Relaxed structures: P63/mmc Ti3Al(0001) on P-3m1 BaMg2Sb2(0001)

3 cells of Ti3Al(0001) on 4 of BaMg2Sb2(0001), with [01-10] along [11-20]; the film is strained by −3.9% and −3.9% in the plane and +2.1% along its normal. The learned potential PET-MAD placed the film on the substrate, for up to three pairs of terminations. DFT then relaxed up to 6 Å on each side of the interface, with the rest of the substrate held and the rest of the film rigid, and the same atoms of each slab alone.

The interface (15 Al, 12 Ba, 24 Mg, 24 Sb and 45 Ti atoms), relaxed in r2SCAN+rVV10:
120
Lattice="9.5518 0 0 -4.7759 8.2721 0 0 0 48" pbc="T T F"
Mg 2.383 1.381 7.17
Mg 7.159 1.381 7.17
Mg -0.004 5.517 7.17
Mg 4.771 5.517 7.17
Sb -0.002 2.758 7.703
Sb 4.774 2.758 7.703
Sb -2.39 6.894 7.703
Sb 2.386 6.894 7.703
Ba 0.001 0.003 10.008
Ba 4.777 0.003 10.008
Ba -2.387 4.139 10.008
Ba 2.389 4.139 10.008
Sb 2.388 1.379 12.19
Sb 7.164 1.379 12.19
Sb 0 5.515 12.19
Sb 4.776 5.515 12.19
Mg 0 2.757 13.068
Mg 4.776 2.757 13.068
Mg -2.388 6.893 13.068
Mg 2.388 6.893 13.068
Mg 2.388 1.379 15.086
Mg 7.164 1.379 15.086
Mg 0 5.515 15.086
Mg 4.776 5.515 15.086
Sb 0 2.757 15.963
Sb 4.776 2.757 15.963
Sb -2.388 6.893 15.963
Sb 2.388 6.893 15.963
Ba 0 0 18.151
Ba 4.776 0 18.151
Ba -2.388 4.136 18.151
Ba 2.388 4.136 18.151
Sb 2.388 1.379 20.339
Sb 7.164 1.379 20.339
Sb 0 5.515 20.339
Sb 4.776 5.515 20.339
Mg 0 2.757 21.217
Mg 4.776 2.757 21.217
Mg -2.388 6.893 21.217
Mg 2.388 6.893 21.217
Mg 2.388 1.379 23.235
Mg 7.164 1.379 23.235
Mg 0 5.515 23.235
Mg 4.776 5.515 23.235
Sb 0 2.757 24.112
Sb 4.776 2.757 24.112
Sb -2.388 6.893 24.112
Sb 2.388 6.893 24.112
Ba -2.367 4.145 26.238
Ba 2.375 4.157 26.239
Ba -0.005 8.252 26.242
Ba 0.003 0.005 26.42
Sb 0.017 5.518 28.644
Sb 6.982 1.052 28.683
Sb 2.223 1.715 28.693
Sb 5.171 5.514 28.693
Mg -0.371 2.754 28.969
Mg 4.796 2.764 28.968
Mg 2.6 6.582 28.972
Mg -2.195 7.232 28.976
Ti 0.81 4.103 31.33
Ti -1.627 5.503 31.324
Ti 0.815 6.906 31.325
Ti 7.919 0.001 31.382
Ti 0.811 1.394 31.379
Ti 5.604 1.353 31.419
Ti 3.145 2.737 31.412
Al -1.59 2.766 31.428
Ti 5.578 4.157 31.434
Al 3.173 5.508 31.444
Ti 5.58 6.858 31.376
Al -1.581 8.248 31.451
Ti 3.972 1.345 33.718
Ti 8.74 1.392 33.698
Al 1.581 2.75 33.714
Ti 6.396 2.75 33.716
Ti -0.81 4.114 33.718
Ti 3.957 4.146 33.712
Al -3.177 5.513 33.716
Ti 1.608 5.501 33.712
Ti -0.799 6.897 33.716
Ti 3.967 6.864 33.705
Ti -3.158 8.259 33.7
Al 1.592 8.253 33.716
Ti 5.584 1.345 36.072
Ti 0.812 1.393 36.071
Al 7.958 2.748 36.071
Ti 3.158 2.753 36.071
Ti 0.808 4.103 36.072
Ti 5.588 4.151 36.071
Ti -1.618 5.51 36.071
Al 3.182 5.505 36.071
Ti 0.812 6.908 36.071
Ti 5.584 6.86 36.072
Al -1.594 8.263 36.071
Ti 3.158 8.267 36.071
Ti 3.968 1.351 38.446
Ti 8.745 1.388 38.447
Al 1.591 2.746 38.407
Ti 6.39 2.745 38.447
Ti -0.808 4.108 38.446
Ti 3.969 4.145 38.447
Ti 1.615 5.502 38.447
Al 6.367 5.503 38.407
Ti -0.807 6.902 38.447
Ti 3.968 6.866 38.446
Ti -3.161 8.26 38.447
Al 1.592 8.261 38.407
Ti 5.608 1.303 40.738
Ti 0.831 1.428 40.741
Ti 3.113 2.746 40.737
Ti 0.833 4.06 40.738
Ti 5.607 4.186 40.741
Ti -1.663 5.503 40.737
Ti 5.608 6.818 40.738
Ti 0.831 6.943 40.741
Ti 3.113 8.26 40.737
Al 7.959 2.745 40.846
Al 3.183 5.503 40.846
Al -1.593 8.26 40.846

The strained slab of P63/mmc Ti3Al(0001) alone (15 Al and 45 Ti atoms), relaxed in r2SCAN+rVV10:
60
Lattice="9.5518 0 0 -4.7759 8.2721 0 0 0 23.04" pbc="T T F"
Al 3.2 0.008 6.739
Al -1.575 2.765 6.74
Al 3.2 5.522 6.739
Ti 0.827 1.413 6.844
Ti 5.603 4.17 6.844
Ti 0.828 6.928 6.844
Ti 7.925 0.013 6.881
Ti 5.619 1.344 6.882
Ti 3.149 2.77 6.881
Ti 0.843 4.101 6.881
Ti -1.627 5.528 6.881
Ti -3.933 6.858 6.881
Ti -0.803 1.402 9.136
Ti 6.409 2.752 9.136
Ti 3.973 4.159 9.136
Ti 1.633 5.509 9.135
Ti -0.803 6.917 9.135
Ti -3.143 8.266 9.136
Ti 3.974 1.349 9.151
Al 1.6 2.751 9.177
Ti -0.801 4.107 9.151
Al -3.175 5.508 9.177
Ti 3.975 6.864 9.151
Al 1.6 8.266 9.177
Ti 7.944 0.001 11.519
Ti 0.823 1.399 11.519
Ti 5.595 1.351 11.52
Al -1.583 2.754 11.519
Ti 3.168 2.759 11.519
Ti 0.819 4.109 11.52
Ti 5.599 4.157 11.519
Ti -1.607 5.516 11.519
Al 3.193 5.511 11.519
Ti -3.957 6.866 11.52
Ti 0.823 6.914 11.519
Al -1.583 8.269 11.519
Ti -0.796 1.393 13.895
Ti 3.979 1.357 13.894
Al 1.602 2.752 13.854
Ti 6.401 2.751 13.895
Ti -0.797 4.114 13.894
Ti 3.98 4.151 13.895
Al -3.174 5.509 13.854
Ti 1.625 5.508 13.895
Ti -0.796 6.908 13.895
Ti 3.979 6.872 13.894
Ti -3.151 8.266 13.895
Al 1.602 8.267 13.854
Ti 5.619 1.309 16.186
Ti 0.842 1.434 16.189
Ti 3.123 2.752 16.185
Ti 0.843 4.066 16.186
Ti 5.618 4.192 16.189
Ti -1.653 5.509 16.185
Ti -3.933 6.824 16.186
Ti 0.842 6.949 16.189
Ti 3.123 8.266 16.185
Al -1.582 2.751 16.294
Al 3.194 5.508 16.294
Al -1.582 8.266 16.294
